Relaxed crystal structures

Rb2PdBr4 (P4/mmm), relaxed in r2SCAN+rVV10:
{"group": "P4/mmm", "cell": {"a": 7.509, "c": 4.459}, "sites": [["Rb", "2e", 0, 0.5, 0.5], ["Pd", "1a", 0, 0, 0], ["Br", "4j", 0.2315, 0.2315, 0]]}

K2PtBr4 (P4/mmm), relaxed in r2SCAN+rVV10:
{"group": "P4/mmm", "cell": {"a": 7.318, "c": 4.243}, "sites": [["K", "2e", 0, 0.5, 0.5], ["Pt", "1a", 0, 0, 0], ["Br", "4j", 0.2367, 0.2367, 0]]}

Rb2PtI4 (P4/mmm), relaxed in r2SCAN+rVV10:
{"group": "P4/mmm", "cell": {"a": 8.031, "c": 4.761}, "sites": [["Rb", "2e", 0, 0.5, 0.5], ["Pt", "1a", 0, 0, 0], ["I", "4j", 0.2315, 0.2315, 0]]}

Cs2PtI4 (P4/mmm), relaxed in r2SCAN+rVV10:
{"group": "P4/mmm", "cell": {"a": 8.15, "c": 5.136}, "sites": [["Cs", "2e", 0, 0.5, 0.5], ["Pt", "1a", 0, 0, 0], ["I", "4j", 0.2283, 0.2283, 0]]}

Cs2TeI4 (P4/mmm), relaxed in r2SCAN+rVV10:
{"group": "P4/mmm", "cell": {"a": 8.472, "c": 4.973}, "sites": [["Cs", "2e", 0, 0.5, 0.5], ["Te", "1a", 0, 0, 0], ["I", "4j", 0.2495, 0.2495, 0]]}

Rb2PtBr4 (P4/mmm), relaxed in r2SCAN+rVV10:
{"group": "P4/mmm", "cell": {"a": 7.45, "c": 4.51}, "sites": [["Rb", "2e", 0, 0.5, 0.5], ["Pt", "1a", 0, 0, 0], ["Br", "4j", 0.2328, 0.2328, 0]]}
